Relaxed structures from a DFT study of F on O's site in amorphous In-Ga-Zn oxide (In:Ga:Zn = 3:1:2)

They can include metastable forms and reference structures, such as a clean host or a free molecule. Learned potentials proposed many of the starting structures, and made any amorphous part.

A periodic cell (FGa12In36O95Zn24, charge +1), relaxed in r2SCAN:
168
Lattice="12.8884 0 0 0 12.8884 0 0 0 12.8884" pbc="T T T"
In 10.514 2.045 0.028
Zn 3.492 1.178 0.161
In 9.178 5.108 0.206
O 9.806 10.322 0.191
In 0.59 12.343 0.17
O 9.083 0.332 0.344
O 10.557 6.909 0.356
O 12.716 9.859 0.441
O 4.38 2.881 0.531
In 6.503 3.045 0.539
O 8.611 2.846 0.805
O 4.818 10.437 1.116
O 1.951 1.018 1.25
O 0.488 7.208 1.176
O 7.985 7.589 1.443
Zn 11.211 10.769 1.41
In 0.334 2.437 1.516
O 0.274 4.534 1.458
In 6.45 9.126 1.476
Ga 5.69 12.244 1.465
O 5.085 7.389 1.611
In 1.426 9.074 1.629
O 7.378 11.367 1.634
Zn 6.542 6.043 1.679
Ga 8.417 1.349 1.93
O 12.366 12.387 1.923
O 6.561 1.123 2.025
In 11.765 6.045 2.028
O 2.147 11.019 2.114
O 11.17 2.237 2.194
O 9.798 5.173 2.237
O 6.085 4.226 2.28
Zn 4.236 3.626 2.434
O 3.019 5.075 2.67
Zn 2.88 1.019 2.999
O 4.575 12.424 2.985
O 2.835 8.495 3.136
In 3.99 10.35 3.141
O 9.186 0.343 3.246
O 10.515 10.905 3.224
Zn 11.111 0.462 3.279
In 9.045 6.981 3.274
O 11.052 7.56 3.306
O 1.173 2.501 3.406
O 6.045 9.696 3.434
In 8.453 11.09 3.462
In 0.756 11.728 3.54
O 8.328 2.926 3.597
In 3.85 6.686 3.633
O 7.099 6.358 3.734
O 0.223 9.678 3.66
O 4.164 2.239 3.841
In 10.299 3.701 3.755
In 1.312 4.614 3.771
O 12.13 4.912 3.963
In 5.76 0.835 4.071
O 8.744 9.016 4.232
In 6.902 4.235 4.297
In 11.06 9.355 4.459
O 2.187 0.105 4.603
O 1.788 6.54 4.732
O 12.389 0.096 4.811
In 6.731 8.333 4.795
O 7.379 12.254 4.824
Zn 8.503 1.364 4.878
O 5.024 4.711 5.035
In 1.557 8.737 4.968
O 9.754 5.638 5.063
Zn 11.564 6.403 5.063
O 10.265 2.107 5.237
O 3.516 10.201 5.213
In 0.891 1.821 5.334
O 4.769 7.454 5.365
O 6.673 1.995 5.573
Zn 3.776 3.336 5.614
O 1.896 3.813 5.701
O 12.048 8.048 5.881
O 1.119 10.667 6.246
In 3.039 11.951 6.229
O 7.264 7.201 6.44
Ga 6.684 11.529 6.387
O 5.17 12.632 6.352
Zn 4.229 8.938 6.531
O 6.415 9.741 6.457
O 10.755 10.477 6.491
Zn 8.824 6.095 6.64
O 7.446 4.578 6.691
In 2.085 5.984 6.727
In 12.394 11.923 6.698
O 12.54 2.752 6.778
In 5.635 5.833 6.755
O 2.226 8.15 6.906
Ga 5.629 1.468 7.029
Ga 10.812 2.148 6.956
F 1.348 0.561 7.074
O 3.884 1.993 7.097
Zn 10.929 8.589 7.374
O 3.817 5.221 7.519
Zn 9.647 11.741 7.492
O 11.042 0.418 7.657
O 7.792 12.065 7.753
O 0.491 5.487 7.957
In 1.034 9.447 8.031
O 9.657 3.028 8.057
Ga 7.882 3.531 8.118
O 9.352 7.645 8.094
In 7.147 8.463 8.066
Ga 0.407 3.673 8.175
O 4.639 9.089 8.435
O 3.152 11.913 8.353
O 6.53 2.26 8.461
O 12.805 11.203 8.705
In 2.797 1.2 8.761
O 6.148 6.642 8.829
O 12.264 8.481 8.87
O 2.013 3.23 9.096
Zn 3.249 4.784 9.331
Ga 3.779 10.459 9.317
Zn 12.683 6.534 9.438
Zn 4.458 7.391 9.45
O 10.001 11.55 9.47
O 12.168 3.069 9.551
O 10.906 5.769 9.638
Zn 8.03 11.34 9.602
O 7.549 9.505 9.71
In 11.47 0.343 9.803
O 0.961 0.752 9.828
O 8.071 4.344 9.767
O 2.781 6.637 9.756
O 2.103 9.737 9.843
Ga 9.772 7.153 9.86
In 10.22 3.802 10.042
O 4.427 1.161 10.126
Ga 5.659 2.541 10.115
In 11.44 10.208 10.095
Zn 1.236 11.697 10.242
O 4.922 4.23 10.433
In 6.716 5.747 10.716
O 10.063 1.601 10.767
O 4.775 10.761 10.82
In 0.741 2.513 10.925
Zn 2.11 8.028 10.916
O 10.57 8.542 10.971
Zn 6.159 9.342 11.031
Zn 5.49 12.622 11.06
O 8.499 6.852 11.16
O 0.49 6.893 11.282
O 12.241 11.819 11.258
O 7.472 12.173 11.267
Zn 8.315 1.055 11.395
O 5.351 7.559 11.389
O 6.741 2.126 11.517
O 2.231 11.946 11.914
O 1.861 3.694 12.089
O 10.6 4.01 12.109
Zn 3.793 4.124 12.074
In 12.107 8.051 12.46
O 7.327 9.668 12.522
O 12.577 1.548 12.56
In 9.01 8.374 12.604
Zn 3.572 10.736 12.551
O 3.344 5.873 12.698
O 2.822 8.735 12.677
O 7.075 5.091 12.75
O 4.893 12.855 12.849
In 1.333 5.591 12.887
Ga 4.191 7.449 12.866
Ga 8.335 11.424 12.862

A periodic cell (FGa12In36O95Zn24, charge +1), relaxed in HSE06:
168
Lattice="12.8884 0 0 0 12.8884 0 0 0 12.8884" pbc="T T T"
In 10.53 2.056 0.039
Zn 3.515 1.21 0.188
In 9.206 5.122 0.212
O 9.782 10.293 0.177
In 0.574 12.402 0.163
O 9.118 0.269 0.322
O 10.543 6.911 0.336
O 12.691 9.838 0.437
O 4.416 2.897 0.538
In 6.541 3.051 0.559
O 8.626 2.772 0.849
O 0.483 7.212 1.148
O 4.807 10.435 1.125
O 1.961 1.054 1.269
O 0.26 4.541 1.387
O 7.981 7.601 1.433
Zn 11.195 10.772 1.385
In 0.343 2.465 1.539
In 6.426 9.113 1.47
Ga 5.67 12.219 1.469
O 5.068 7.39 1.603
In 1.407 9.088 1.606
O 7.376 11.367 1.626
Zn 6.543 6.062 1.658
Ga 8.412 1.202 1.851
O 12.361 12.385 1.91
O 6.565 1.096 2.027
In 11.789 6.057 2.014
O 2.137 11.014 2.128
O 11.188 2.24 2.19
O 9.827 5.194 2.222
O 6.097 4.247 2.271
Zn 4.263 3.622 2.45
O 3.05 5.055 2.773
Zn 2.912 0.977 3.014
O 4.57 12.414 2.992
O 2.782 8.514 3.129
In 3.971 10.347 3.145
O 10.483 10.911 3.198
O 9.156 0.377 3.292
Zn 11.1 0.484 3.288
In 9.056 7 3.254
O 11.053 7.583 3.268
O 1.153 2.53 3.434
O 5.993 9.632 3.417
In 8.44 11.071 3.456
In 0.746 11.74 3.526
In 3.808 6.75 3.595
O 8.352 3.059 3.676
In 10.32 3.74 3.745
O 7.115 6.388 3.714
O 0.206 9.711 3.677
O 4.201 2.205 3.839
In 1.33 4.617 3.83
O 12.153 4.94 3.93
In 5.796 0.797 4.072
O 8.729 9.013 4.216
In 6.907 4.313 4.273
In 11.051 9.373 4.429
O 2.175 0.096 4.611
O 1.758 6.56 4.745
O 12.392 0.093 4.81
In 6.718 8.315 4.79
O 7.275 12.139 4.761
Zn 8.53 1.494 4.869
O 9.77 5.684 5.046
Zn 11.572 6.436 5.027
In 1.52 8.754 4.974
O 5.091 4.627 5.134
O 10.326 2.146 5.228
O 3.492 10.194 5.21
In 0.889 1.813 5.337
O 4.756 7.418 5.331
O 6.719 1.884 5.604
Zn 3.8 3.264 5.599
O 1.935 3.807 5.725
O 12.031 8.084 5.848
In 3.031 11.935 6.234
O 1.112 10.68 6.267
O 7.247 7.182 6.431
Ga 6.656 11.482 6.367
O 5.153 12.59 6.402
Zn 4.213 8.905 6.51
O 6.391 9.695 6.461
O 10.75 10.504 6.461
Zn 8.823 6.085 6.63
In 2.103 6.003 6.718
In 12.386 11.923 6.691
O 12.566 2.756 6.787
O 7.481 4.581 6.76
In 5.658 5.801 6.785
O 2.188 8.166 6.9
Ga 10.838 2.164 6.957
F 1.368 0.578 7.071
Ga 5.669 1.413 7.061
O 3.941 1.986 7.131
Zn 10.92 8.619 7.347
Zn 9.645 11.76 7.477
O 3.823 5.359 7.583
O 11.053 0.429 7.655
O 7.782 12.034 7.712
O 0.528 5.495 7.957
In 1.021 9.467 8.032
O 9.68 3.012 8.076
O 9.348 7.671 8.084
In 7.15 8.437 8.057
Ga 7.903 3.511 8.158
Ga 0.44 3.683 8.173
O 4.59 9.066 8.428
O 3.136 11.907 8.356
O 6.561 2.234 8.49
O 12.779 11.215 8.703
In 2.82 1.198 8.764
O 6.173 6.638 8.847
O 12.25 8.502 8.845
O 2.036 3.217 9.073
Ga 3.763 10.446 9.309
Zn 3.246 4.777 9.352
Zn 12.662 6.545 9.413
Zn 4.456 7.359 9.431
O 9.991 11.544 9.454
O 12.197 3.126 9.563
O 10.887 5.784 9.626
Zn 8.014 11.331 9.572
O 7.5 9.511 9.681
In 11.449 0.32 9.797
O 0.978 0.764 9.83
O 8.095 4.321 9.804
Ga 9.768 7.178 9.844
O 2.078 9.747 9.835
O 2.811 6.612 9.878
In 10.242 3.812 10.042
O 4.444 1.157 10.127
Ga 5.679 2.532 10.139
In 11.431 10.215 10.084
Zn 1.223 11.71 10.245
O 4.949 4.222 10.452
In 6.739 5.738 10.719
O 10.093 1.592 10.785
O 4.751 10.747 10.814
In 0.746 2.511 10.914
Zn 2.087 8.054 10.919
O 10.574 8.556 10.958
Zn 6.138 9.319 11.021
O 8.487 6.888 11.131
Zn 5.477 12.603 11.071
O 12.223 11.827 11.249
O 0.459 6.916 11.268
O 7.472 12.164 11.252
Zn 8.33 1.041 11.394
O 5.352 7.533 11.409
O 6.759 2.12 11.545
O 2.191 11.934 11.935
O 1.876 3.734 12.006
O 10.574 3.999 12.107
Zn 3.809 4.152 12.096
In 12.084 8.052 12.456
O 7.302 9.653 12.523
O 12.596 1.577 12.575
In 8.992 8.366 12.593
Zn 3.557 10.739 12.552
O 2.814 8.734 12.682
O 7.13 5.083 12.753
In 1.306 5.598 12.822
O 3.322 5.858 12.805
Ga 8.31 11.381 12.836
Ga 4.17 7.436 12.857
O 4.872 12.84 12.859

A periodic cell (FGa12In36O95Zn24, charge -1), relaxed in r2SCAN:
168
Lattice="12.8884 0 0 0 12.8884 0 0 0 12.8884" pbc="T T T"
In 1.318 5.611 0.022
In 9.197 5.049 0.218
O 9.79 10.308 0.152
In 0.683 12.381 0.195
O 9.073 0.286 0.282
O 10.536 6.875 0.333
O 12.692 9.826 0.379
O 4.398 2.881 0.571
In 6.504 3.05 0.582
O 8.631 2.807 0.829
O 2.062 1.069 1.107
O 4.776 10.465 1.081
O 0.43 7.214 1.169
Zn 11.213 10.779 1.345
In 0.444 2.508 1.374
Ga 5.644 12.26 1.397
O 0.273 4.594 1.527
O 7.967 7.618 1.464
In 6.405 9.136 1.469
O 5.079 7.366 1.588
In 1.397 9.057 1.568
O 7.352 11.375 1.603
Zn 6.555 6.046 1.673
Ga 8.407 1.241 1.83
O 12.349 12.386 1.867
O 6.564 1.128 2.023
O 2.064 11.024 2.024
O 11.231 2.29 2.117
In 11.724 6.072 2.051
O 6.092 4.248 2.32
O 9.764 5.195 2.253
Zn 4.233 3.628 2.424
O 3.023 5.085 2.655
Zn 2.915 1.071 2.878
O 4.563 12.449 2.944
O 2.796 8.428 3.05
In 3.898 10.361 3.067
O 9.225 0.371 3.199
Zn 11.156 0.584 3.214
O 10.51 10.865 3.162
O 1.194 2.501 3.32
In 8.987 7.01 3.311
O 10.996 7.582 3.305
O 5.924 9.698 3.409
In 8.471 11.117 3.411
In 0.717 11.743 3.502
O 8.31 2.997 3.659
In 10.291 3.694 3.718
In 1.29 4.595 3.73
In 3.881 6.661 3.656
O 0.198 9.702 3.695
O 7.027 6.416 3.754
O 4.17 2.26 3.873
O 12.089 4.91 3.992
In 5.762 0.873 4.058
O 8.663 9.062 4.219
In 6.896 4.298 4.344
O 2.179 0.145 4.486
In 11.023 9.363 4.469
O 12.393 0.186 4.723
O 1.786 6.475 4.721
Zn 8.506 1.396 4.843
In 6.644 8.39 4.799
O 7.395 12.293 4.771
In 1.502 8.599 4.86
O 4.996 4.785 5.039
O 9.667 5.697 5.08
Zn 11.496 6.384 5.09
O 3.169 10.233 5.053
O 10.28 2.105 5.205
In 0.91 1.813 5.286
O 4.675 7.549 5.406
O 6.7 1.999 5.625
Zn 3.779 3.384 5.679
O 1.879 3.779 5.668
O 12.071 8.023 5.838
In 3.142 12.09 6.07
O 5.175 12.704 6.248
Ga 6.702 11.587 6.339
O 6.267 9.841 6.397
O 7.214 7.283 6.452
O 10.702 10.4 6.469
Zn 4.035 9.104 6.557
In 12.448 11.787 6.587
O 7.399 4.617 6.745
In 2.032 5.988 6.745
Zn 8.786 6.17 6.703
O 12.549 2.685 6.772
In 5.589 5.899 6.782
O 2.125 8.163 6.839
Ga 10.81 2.092 6.931
F 1.7 0.611 7.067
Ga 5.669 1.486 7.087
O 3.973 2.099 7.212
Zn 11.006 8.554 7.386
O 3.769 5.193 7.485
Zn 9.681 11.73 7.463
O 11.082 0.355 7.593
O 2.849 10.84 7.66
O 7.81 12.071 7.713
O 0.396 5.468 7.901
O 9.62 2.958 8.034
In 6.92 8.551 8.049
Ga 7.851 3.527 8.148
O 9.417 7.586 8.056
In 1.184 9.524 8.108
Ga 0.387 3.648 8.151
O 4.734 9.059 8.46
O 6.483 2.252 8.595
O 12.847 11.204 8.674
O 6.114 6.635 8.824
In 2.955 1.264 8.913
O 12.358 8.489 8.866
O 1.971 3.311 9.11
Ga 3.878 10.603 9.244
O 4.358 12.488 9.245
Zn 3.273 4.819 9.336
Zn 12.683 6.541 9.416
O 10.029 11.528 9.441
O 12.151 2.972 9.519
Zn 4.441 7.415 9.498
Zn 8.063 11.309 9.558
O 10.922 5.75 9.695
O 2.727 6.686 9.663
O 7.606 9.467 9.681
In 11.486 0.335 9.753
O 1.067 0.721 9.796
O 8.125 4.387 9.754
Ga 9.749 7.13 9.831
In 10.227 3.768 10.023
O 2.156 9.802 9.97
In 11.482 10.196 10.079
Ga 5.577 2.62 10.251
Zn 1.256 11.683 10.302
O 4.969 4.39 10.445
O 10.045 1.565 10.745
O 3.907 1.923 10.723
In 6.716 5.739 10.722
In 0.787 2.486 10.878
Zn 2.091 8.05 10.893
O 10.565 8.53 10.934
O 4.755 10.454 10.912
Zn 5.412 12.357 10.931
Zn 6.222 9.214 11.01
O 8.471 6.88 11.135
O 12.281 11.83 11.231
O 7.472 12.134 11.207
Zn 8.268 1.031 11.34
O 0.499 6.867 11.276
O 5.362 7.464 11.404
O 6.802 2.232 11.52
O 2.314 11.97 11.931
Zn 3.707 3.985 12.034
O 10.613 3.971 12.097
O 1.724 3.643 12.233
In 12.078 8.018 12.411
O 12.592 1.52 12.508
O 7.319 9.636 12.523
Zn 3.53 10.582 12.473
O 3.318 5.799 12.615
In 9.006 8.347 12.609
O 5.066 0.038 12.713
Zn 3.537 1.183 12.673
O 2.799 8.64 12.702
O 7.117 5.09 12.781
Ga 8.298 11.383 12.808
In 10.534 2.002 12.884
Ga 4.18 7.357 12.857

A periodic cell (FGa12In36O95Zn24, charge -1), relaxed in HSE06:
168
Lattice="12.8884 0 0 0 12.8884 0 0 0 12.8884" pbc="T T T"
O 9.761 10.282 0.135
In 9.225 5.014 0.25
In 0.685 12.442 0.199
O 9.093 0.255 0.287
O 10.509 6.859 0.319
O 12.653 9.791 0.362
O 4.435 2.912 0.578
In 6.536 3.06 0.594
O 8.645 2.769 0.855
O 2.071 1.112 1.11
O 0.417 7.209 1.143
O 4.766 10.463 1.089
Zn 11.197 10.778 1.311
In 0.436 2.523 1.406
Ga 5.632 12.248 1.403
O 0.29 4.599 1.492
O 7.957 7.632 1.465
In 1.358 9.074 1.544
In 6.386 9.132 1.471
O 5.061 7.372 1.591
O 7.347 11.375 1.598
Zn 6.558 6.067 1.659
Ga 8.402 1.179 1.811
O 12.341 12.378 1.844
O 6.567 1.117 2.034
In 11.744 6.078 2.045
O 2.04 11.026 2.034
O 11.236 2.293 2.111
O 6.119 4.265 2.311
O 9.797 5.205 2.257
Zn 4.274 3.628 2.451
O 3.07 5.069 2.762
Zn 2.934 1.042 2.883
O 4.557 12.44 2.945
O 2.73 8.456 3.03
In 3.87 10.363 3.057
O 10.473 10.863 3.13
O 9.197 0.397 3.245
Zn 11.141 0.59 3.203
O 1.187 2.523 3.339
In 8.994 7.028 3.299
O 10.993 7.6 3.273
O 5.868 9.641 3.397
In 8.454 11.103 3.406
In 0.693 11.749 3.5
In 3.831 6.75 3.6
O 8.341 3.083 3.699
In 10.318 3.721 3.726
O 7.046 6.433 3.746
O 0.171 9.718 3.672
In 1.309 4.597 3.76
O 4.2 2.226 3.873
O 12.109 4.93 3.968
In 5.781 0.832 4.07
O 8.635 9.059 4.202
In 6.918 4.353 4.32
In 11.011 9.38 4.437
O 2.165 0.133 4.48
O 12.386 0.211 4.688
O 1.738 6.505 4.713
O 7.301 12.195 4.717
Zn 8.534 1.487 4.848
In 6.624 8.373 4.796
In 1.445 8.624 4.864
O 3.15 10.22 5.036
O 5.085 4.683 5.143
O 9.674 5.748 5.071
Zn 11.498 6.411 5.058
O 10.312 2.164 5.224
In 0.906 1.799 5.281
O 4.658 7.511 5.36
O 6.754 1.902 5.644
Zn 3.8 3.317 5.666
O 1.911 3.775 5.672
O 12.069 8.055 5.797
In 3.118 12.062 6.057
Ga 6.656 11.556 6.318
O 5.144 12.695 6.267
O 6.211 9.814 6.389
O 10.676 10.403 6.426
O 7.182 7.281 6.46
Zn 4.007 9.07 6.536
In 12.466 11.732 6.557
In 2.04 6.006 6.711
Zn 8.784 6.185 6.708
O 12.585 2.671 6.785
O 7.453 4.624 6.811
In 5.618 5.852 6.809
O 2.087 8.18 6.827
Ga 10.844 2.094 6.947
F 1.799 0.666 7.054
Ga 5.716 1.461 7.112
O 4.059 2.147 7.277
Zn 11.009 8.577 7.357
Zn 9.677 11.731 7.439
O 3.764 5.323 7.528
O 11.086 0.347 7.588
O 2.852 10.829 7.65
O 7.794 12.035 7.669
O 0.436 5.469 7.895
O 9.445 7.589 8.038
In 6.85 8.544 8.043
O 9.659 2.947 8.066
Ga 0.425 3.652 8.149
In 1.17 9.562 8.093
Ga 7.893 3.518 8.189
O 4.694 9.022 8.457
O 6.537 2.231 8.624
O 12.814 11.213 8.705
O 6.125 6.622 8.841
O 12.357 8.506 8.841
In 2.997 1.268 8.922
O 2 3.297 9.094
Ga 3.865 10.585 9.239
O 4.348 12.463 9.25
Zn 3.265 4.811 9.339
Zn 12.671 6.553 9.388
O 10.01 11.497 9.418
O 12.184 3.022 9.528
Zn 4.437 7.374 9.502
Zn 8.041 11.302 9.531
O 7.546 9.475 9.646
In 11.44 0.285 9.737
O 10.917 5.766 9.708
O 1.12 0.73 9.802
O 8.155 4.368 9.799
O 2.744 6.654 9.79
Ga 9.749 7.15 9.813
In 10.262 3.78 10.033
O 2.138 9.809 9.952
In 11.479 10.196 10.081
Ga 5.613 2.628 10.267
Zn 1.234 11.696 10.309
O 4.997 4.391 10.469
O 3.961 1.903 10.717
In 6.741 5.738 10.727
O 10.071 1.546 10.758
In 0.798 2.475 10.864
Zn 2.065 8.08 10.899
O 10.571 8.539 10.924
O 4.736 10.436 10.91
Zn 5.39 12.34 10.94
Zn 6.205 9.195 11.012
O 8.445 6.941 11.087
O 12.244 11.851 11.234
O 7.475 12.125 11.2
Zn 8.279 1.02 11.348
O 0.469 6.886 11.266
O 5.359 7.444 11.43
O 6.822 2.228 11.549
O 2.269 11.939 11.953
O 1.75 3.686 12.143
O 10.607 3.946 12.106
Zn 3.732 4.037 12.058
In 12.043 7.998 12.408
O 12.614 1.553 12.528
O 7.295 9.623 12.531
Zn 3.52 10.581 12.476
In 8.981 8.332 12.602
O 5.047 0.021 12.724
Zn 3.577 1.24 12.687
O 3.298 5.799 12.736
O 2.783 8.645 12.709
O 7.171 5.093 12.785
In 1.286 5.614 12.846
Ga 8.279 11.357 12.795
In 10.548 1.987 12.887
Ga 4.158 7.362 12.857

A periodic cell (Ga12In36O96Zn24), relaxed in r2SCAN:
168
Lattice="12.8884 0 0 0 12.8884 0 0 0 12.8884" pbc="T T T"
In 10.508 2.035 0.025
In 1.305 5.583 0.045
In 9.203 5.114 0.23
O 9.79 10.322 0.224
In 0.625 12.381 0.188
O 9.057 0.291 0.285
O 10.561 6.919 0.383
O 12.718 9.826 0.444
O 4.394 2.867 0.568
In 6.505 3.06 0.59
O 8.622 2.808 0.855
O 2.033 1.066 1.111
O 4.759 10.451 1.116
O 0.463 7.213 1.179
In 0.402 2.472 1.445
In 1.56 8.999 1.401
Zn 11.217 10.773 1.408
Ga 5.651 12.27 1.393
O 0.254 4.572 1.546
O 7.99 7.645 1.504
In 6.412 9.147 1.495
O 5.089 7.367 1.625
O 7.355 11.374 1.626
Zn 6.583 6.057 1.727
Ga 8.404 1.231 1.843
O 12.34 12.41 1.905
O 6.558 1.123 2.016
In 11.746 6.109 2.097
O 1.986 10.908 2.144
O 11.208 2.285 2.165
O 6.084 4.252 2.335
O 9.777 5.239 2.275
Zn 4.228 3.634 2.416
O 2.998 5.071 2.674
Zn 2.912 1.091 2.868
O 4.568 12.454 2.926
O 2.756 8.428 3.07
In 3.916 10.385 3.106
O 9.231 0.345 3.201
O 10.589 10.836 3.249
Zn 11.147 0.634 3.344
In 9.041 7.067 3.347
O 1.149 2.465 3.4
O 11.082 7.665 3.364
O 5.943 9.702 3.435
In 8.513 11.115 3.427
In 0.708 11.808 3.528
O 8.304 2.989 3.677
In 10.272 3.714 3.736
In 3.862 6.634 3.691
In 1.267 4.57 3.751
O 7.075 6.426 3.77
O 4.167 2.269 3.865
O 12.077 4.919 4.006
In 5.747 0.861 4.064
O 8.69 9.088 4.296
O 2.23 0.102 4.417
In 6.9 4.309 4.355
O 1.748 6.499 4.719
In 11.039 9.414 4.666
O 12.397 0.181 4.836
In 6.646 8.387 4.823
O 7.418 12.291 4.793
Zn 8.478 1.382 4.857
In 1.617 8.654 4.902
O 0.256 10.249 4.873
O 4.99 4.812 5.03
O 9.664 5.695 5.09
Zn 11.503 6.365 5.134
O 3.256 10.234 5.081
O 10.267 2.07 5.202
In 1.022 1.77 5.412
O 4.669 7.554 5.416
O 6.661 1.998 5.625
Zn 3.795 3.384 5.646
O 1.898 3.815 5.686
O 11.981 7.967 5.959
In 3.115 12.096 6.124
O 5.176 12.673 6.26
O 6.291 9.825 6.44
Ga 6.713 11.575 6.356
O 7.209 7.266 6.468
Zn 4.093 9.123 6.604
O 10.805 10.489 6.594
In 2.017 5.928 6.727
Zn 8.773 6.147 6.714
In 12.527 11.981 6.684
O 12.522 2.749 6.759
O 7.385 4.601 6.751
In 5.582 5.893 6.8
Ga 10.8 2.126 6.933
O 2.142 8.086 6.869
O 1.522 0.354 7.004
Ga 5.614 1.472 7.078
O 3.891 2.034 7.136
O 3.771 5.174 7.499
Zn 10.97 8.538 7.478
Zn 9.696 11.785 7.5
O 2.884 10.664 7.624
O 11.084 0.415 7.666
O 7.822 12.06 7.736
O 0.404 5.465 7.948
O 9.595 2.967 8.038
O 9.37 7.59 8.11
In 6.965 8.52 8.086
Ga 7.815 3.507 8.162
Ga 0.338 3.648 8.182
In 1.233 9.368 8.182
O 4.785 9.006 8.515
O 6.412 2.252 8.585
O 0.043 11.09 8.55
In 2.802 1.175 8.798
O 6.148 6.592 8.849
O 12.35 8.452 8.935
O 1.937 3.259 9.092
Ga 3.881 10.55 9.243
O 4.263 12.439 9.21
Zn 3.247 4.767 9.331
Zn 12.678 6.499 9.471
Zn 4.465 7.35 9.509
O 10.045 11.564 9.476
O 12.126 2.97 9.564
Zn 8.07 11.3 9.581
O 10.903 5.748 9.71
O 2.741 6.648 9.691
O 7.652 9.447 9.717
In 11.475 0.393 9.826
O 0.944 0.686 9.832
O 8.102 4.354 9.774
Ga 9.739 7.13 9.883
In 10.199 3.77 10.045
O 2.166 9.78 10.022
In 11.479 10.188 10.017
Ga 5.491 2.573 10.249
Zn 1.263 11.646 10.297
O 4.931 4.357 10.466
O 3.829 1.833 10.657
In 6.721 5.701 10.749
O 10.009 1.589 10.782
In 0.798 2.478 10.898
Zn 2.127 8 10.916
O 4.787 10.459 10.901
Zn 5.381 12.382 10.886
O 10.556 8.553 10.959
Zn 6.237 9.205 11.018
O 8.501 6.832 11.215
O 12.29 11.766 11.188
O 7.453 12.136 11.214
O 0.501 6.87 11.31
Zn 8.229 1.042 11.361
O 5.403 7.437 11.417
O 6.731 2.204 11.524
O 2.266 11.937 11.965
Zn 3.714 4.013 12.062
O 10.596 3.998 12.121
O 1.742 3.652 12.218
In 12.081 8.045 12.427
O 12.561 1.514 12.529
O 7.321 9.643 12.542
Zn 3.605 10.658 12.458
In 9.014 8.37 12.642
Zn 3.511 1.193 12.652
O 3.31 5.809 12.661
O 2.893 8.64 12.661
O 4.99 12.858 12.702
O 7.112 5.091 12.814
Ga 8.296 11.392 12.825
Ga 4.243 7.324 12.87
